Relaxed crystal structures

Ca2InGaO5 (Ima2), relaxed in r2SCAN:
{"group": "Ima2", "cell": {"a": 14.591, "b": 5.837, "c": 5.639}, "sites": [["Ca", "8c", 0.1143, 0.0189, 0], ["In", "4a", 0, 0, 0.4812], ["Ga", "4b", 0.25, 0.5629, 0.0099], ["O", "4b", 0.25, 0.649, 0.3411], ["O", "8c", 0.0296, 0.7425, 0.2367], ["O", "8c", 0.1481, 0.099, 0.4275]]}

Ca2ZnTiO5 (Ima2), relaxed in r2SCAN:
{"group": "Ima2", "cell": {"a": 14.595, "b": 5.609, "c": 5.458}, "sites": [["Ca", "8c", 0.1152, 0.023, 0], ["Ti", "4a", 0, 0, 0.4891], ["Zn", "4b", 0.25, 0.5693, 0.0247], ["O", "4b", 0.25, 0.6095, 0.3822], ["O", "8c", 0.0173, 0.7423, 0.2232], ["O", "8c", 0.1301, 0.0709, 0.4422]]}

Ca2Fe2O5 (Ima2), relaxed in r2SCAN:
{"group": "Ima2", "cell": {"a": 14.665, "b": 5.599, "c": 5.404}, "sites": [["Ca", "8c", 0.1073, 0.0253, 0], ["Fe", "4a", 0, 0, 0.4875], ["Fe", "4b", 0.25, 0.5674, 0.0366], ["O", "4b", 0.25, 0.6253, 0.3846], ["O", "8c", 0.0155, 0.7456, 0.239], ["O", "8c", 0.1404, 0.0721, 0.4579]]}

Ca2ZnMnO5 (Ima2), relaxed in SCAN:
{"group": "Ima2", "cell": {"a": 14.841, "b": 5.404, "c": 5.231}, "sites": [["Ca", "8c", 0.1114, 0.021, 0], ["Mn", "4a", 0, 0, 0.4905], ["Zn", "4b", 0.25, 0.5729, 0.0453], ["O", "4b", 0.25, 0.5898, 0.4186], ["O", "8c", 0.0144, 0.746, 0.2411], ["O", "8c", 0.1268, 0.0555, 0.4755]]}

Ca2CoFeO5 (Ima2), relaxed in r2SCAN:
{"group": "Ima2", "cell": {"a": 14.683, "b": 5.559, "c": 5.389}, "sites": [["Ca", "8c", 0.1091, 0.0174, 0], ["Fe", "4a", 0, 0, 0.4921], ["Co", "4b", 0.25, 0.5551, 0.033], ["O", "4b", 0.25, 0.6276, 0.3857], ["O", "8c", 0.015, 0.7468, 0.2438], ["O", "8c", 0.1395, 0.0685, 0.4717]]}

Ca2GaO2(BO3) (Ima2), relaxed in r2SCAN:
{"group": "Ima2", "cell": {"a": 13.286, "b": 5.429, "c": 5.408}, "sites": [["Ca", "8c", 0.1234, -0.0089, 0], ["Ga", "4a", 0, 0, 0.4837], ["B", "4b", 0.25, 0.4967, 0.0293], ["O", "4b", 0.25, 0.6512, 0.2293], ["O", "8c", 0.0158, 0.7455, 0.2356], ["O", "8c", 0.1594, 0.0895, 0.434]]}

Ca2MgTiO5 (Ima2), relaxed in SCAN:
{"group": "Ima2", "cell": {"a": 14.604, "b": 5.608, "c": 5.431}, "sites": [["Ca", "8c", 0.1143, 0.0262, 0], ["Ti", "4a", 0, 0, 0.4901], ["Mg", "4b", 0.25, 0.5724, 0.0305], ["O", "4b", 0.25, 0.608, 0.3892], ["O", "8c", 0.0167, 0.7435, 0.2243], ["O", "8c", 0.1303, 0.0679, 0.4473]]}

Ca2GaAlO5 (Ima2), relaxed in r2SCAN:
{"group": "Ima2", "cell": {"a": 14.726, "b": 5.388, "c": 5.235}, "sites": [["Ca", "8c", 0.1056, 0.0222, 0], ["Al", "4a", 0, 0, 0.4926], ["Ga", "4b", 0.25, 0.5685, 0.0443], ["O", "4b", 0.25, 0.6117, 0.4026], ["O", "8c", 0.0095, 0.7475, 0.2435], ["O", "8c", 0.1375, 0.0549, 0.4732]]}
